Relaxed crystal structures

Lu2Ge2O7 (Fd-3m), relaxed in PBEsol:
{"group": "Fd-3m", "origin": 2, "cell": {"a": 9.817}, "sites": [["Lu", "16d", 0.5, 0.5, 0.5], ["Ge", "16c", 0, 0, 0], ["O", "48f", 0.3296, 0.125, 0.125], ["O", "8b", 0.375, 0.375, 0.375]]}

Lu2Ge2O7 (C2/m), relaxed in PBEsol:
{"group": "C2/m", "cell": {"a": 6.831, "b": 8.991, "c": 4.96, "beta": 102.31}, "sites": [["Lu", "4g", 0, 0.3071, 0], ["Ge", "4i", 0.2329, 0, 0.4074], ["O", "2c", 0, 0, 0.5], ["O", "4i", 0.4057, 0, 0.7259], ["O", "8j", 0.24, 0.1617, 0.2096]]}

Th2GeO6 (Ccce), relaxed in r2SCAN:
{"group": "Ccce", "origin": 2, "cell": {"a": 5.59, "b": 15.331, "c": 5.613}, "sites": [["Th", "8f", 0, 0.5907, 0.25], ["Ge", "4a", 0, 0.25, 0.25], ["O", "8h", 0.25, 0, 0.0155], ["O", "16i", 0.1691, 0.1736, 0.4172]]}

ThGe2O6 (C2/m), relaxed in r2SCAN:
{"group": "C2/m", "cell": {"a": 9.506, "b": 3.807, "c": 7.023, "beta": 118.87}, "sites": [["Th", "2a", 0, 0, 0], ["Ge", "4i", 0.8283, 0, 0.4131], ["O", "4i", 0.9784, 0, 0.3177], ["O", "4i", 0.6611, 0, 0.1332], ["O", "4i", 0.2879, 0, 0.4241]]}

ThGeO4 (P4/nbm), relaxed in r2SCAN:
{"group": "P4/nbm", "origin": 2, "cell": {"a": 5.593, "c": 4.845}, "sites": [["Th", "2a", 0.25, 0.25, 0], ["Ge", "2d", 0.75, 0.25, 0.5], ["O", "8m", 0.58, 0.42, 0.2602]]}

Th2GeO6 (Ccce), relaxed in PBEsol:
{"group": "Ccce", "origin": 2, "cell": {"a": 5.549, "b": 15.3, "c": 5.567}, "sites": [["Th", "8f", 0, 0.5902, 0.25], ["Ge", "4a", 0, 0.25, 0.25], ["O", "8h", 0.25, 0, 0.013], ["O", "16i", 0.1712, 0.1729, 0.4195]]}

ThGeO4 (I41/a), relaxed in PBEsol:
{"group": "I4_1/a", "origin": 2, "cell": {"a": 5.14, "c": 11.455}, "sites": [["Th", "4b", 0, 0.25, 0.625], ["Ge", "4a", 0, 0.25, 0.125], ["O", "16f", 0.1515, 0.9949, 0.2049]]}

Th2GeO6 (I41/acd), relaxed in r2SCAN:
{"group": "I4_1/acd", "origin": 2, "cell": {"a": 5.601, "c": 30.663}, "sites": [["Th", "16d", 0, 0.25, 0.0453], ["Ge", "8a", 0, 0.25, 0.375], ["O", "16e", 0.2653, 0, 0.25], ["O", "32g", 0.1692, 0.4171, 0.4132]]}

Th2GeO6 (C2/c), relaxed in r2SCAN:
{"group": "C2/c", "cell": {"a": 16.767, "b": 11.396, "c": 5.462, "beta": 109.5}, "sites": [["Th", "4e", 0, 0.1237, 0.25], ["Th", "4e", 0, 0.6247, 0.25], ["Th", "8f", 0.1768, 0.3795, 0.4045], ["Ge", "8f", 0.1609, 0.1298, 0.9327], ["O", "8f", 0.0819, 0.0413, -0.0097], ["O", "8f", 0.2436, 0.0534, 0.8664], ["O", "8f", 0.2177, 0.2003, 0.2326], ["O", "8f", 0.1062, 0.2212, 0.664], ["O", "8f", 0.0627, 0.2816, 0.1268], ["O", "8f", 0.0911, 0.4826, 0.584]]}
